Relaxed structures from a DFT study of HCl adsorbed on bare tetragonal SrTiO3(001), TiO2-ended

They can include metastable forms and reference structures, such as a clean host or a free molecule. Learned potentials proposed many of the starting structures, and made any amorphous part.

A slab (ClHO64Sr16Ti24), relaxed in r2SCAN+rVV10 with the first 40 atoms held:
106
Lattice="11.0046 0 0 0 11.0046 0 0 0 25" pbc="T T F"
O 1.368 1.44 5.019
O 4.113 1.425 5.011
O 6.871 1.44 5.019
O 9.615 1.425 5.011
O 1.376 4.192 5.007
O 4.133 4.176 5
O 6.878 4.192 5.007
O 9.636 4.176 5
O 1.368 6.943 5.019
O 4.113 6.928 5.011
O 6.871 6.943 5.019
O 9.615 6.928 5.011
O 1.376 9.694 5.007
O 4.133 9.679 5
O 6.878 9.694 5.007
O 9.636 9.679 5
Ti 2.747 2.672 5.094
Ti 8.249 2.672 5.094
Ti 5.495 5.42 5.092
Ti 10.997 5.42 5.092
Ti 2.747 8.175 5.094
Ti 8.249 8.175 5.094
Ti 5.495 10.922 5.092
Ti 10.997 10.922 5.092
Sr -0.001 2.709 6.84
Sr 5.502 2.709 6.84
Sr 2.739 5.46 6.839
Sr 8.241 5.46 6.839
Sr -0.001 8.211 6.84
Sr 5.502 8.211 6.84
Sr 2.739 10.963 6.839
Sr 8.241 10.963 6.839
O 5.492 0.015 6.94
O 10.994 0.015 6.94
O 2.755 2.787 6.94
O 8.258 2.787 6.94
O 5.492 5.518 6.94
O 10.994 5.518 6.94
O 2.755 8.29 6.94
O 8.258 8.29 6.94
O 1.473 1.278 8.887
O 6.997 1.293 8.882
O 4.25 1.498 8.902
O 9.741 1.516 8.944
Ti 8.253 2.67 8.891
O 6.764 4.047 8.886
O 1.252 4.053 8.888
O 4.021 4.279 8.902
O 9.507 4.273 8.9
Ti 5.491 5.42 8.887
Ti 10.975 5.426 8.888
O 1.488 6.802 8.909
O 6.988 6.803 8.873
O 4.227 7.032 8.941
O 9.74 7.025 8.893
Ti 2.744 8.18 8.9
Ti 8.24 8.195 8.885
O 1.256 9.54 8.855
O 6.77 9.546 8.882
O 4.011 9.771 8.907
O 9.514 9.777 8.913
Ti 0.002 10.929 8.891
Ti 5.465 10.941 8.887
Ti 2.739 2.689 8.972
O 2.751 2.764 10.814
O 5.559 5.528 10.843
O 10.997 5.523 10.848
O 8.254 8.264 10.85
O 5.545 10.985 10.847
Sr 2.741 0.048 10.911
Sr 5.423 2.713 10.931
O 8.229 2.784 10.852
Sr 2.718 5.406 10.936
Sr 8.232 5.492 10.912
Sr 5.501 8.246 10.924
Sr 10.967 8.209 10.89
O 2.682 8.373 10.886
O 0.085 10.925 10.881
Sr 8.206 10.971 10.909
Sr 0.037 2.742 10.958
Ti 5.414 0.006 12.696
Ti 10.879 0.023 12.71
O 4.161 1.347 12.699
O 1.398 1.394 12.737
O 9.639 1.361 12.738
Ti 8.17 2.739 12.677
O 1.42 4.157 12.735
O 4.19 4.153 12.698
Ti 5.483 5.418 12.675
Ti 10.903 5.49 12.695
O 4.13 6.885 12.734
Ti 2.785 8.124 12.706
Ti 8.164 8.24 12.701
O 6.909 1.416 12.786
O 9.678 4.114 12.773
O 6.924 4.167 12.793
O 6.895 6.918 12.783
O 9.647 6.853 12.772
O 1.378 6.971 12.771
O 4.184 9.633 12.809
O 9.757 9.597 12.778
O 6.973 9.656 12.788
Ti 2.629 2.755 13.001
O 1.542 9.781 13.232
H 2.175 10.422 13.592
Cl 2.815 2.726 15.253
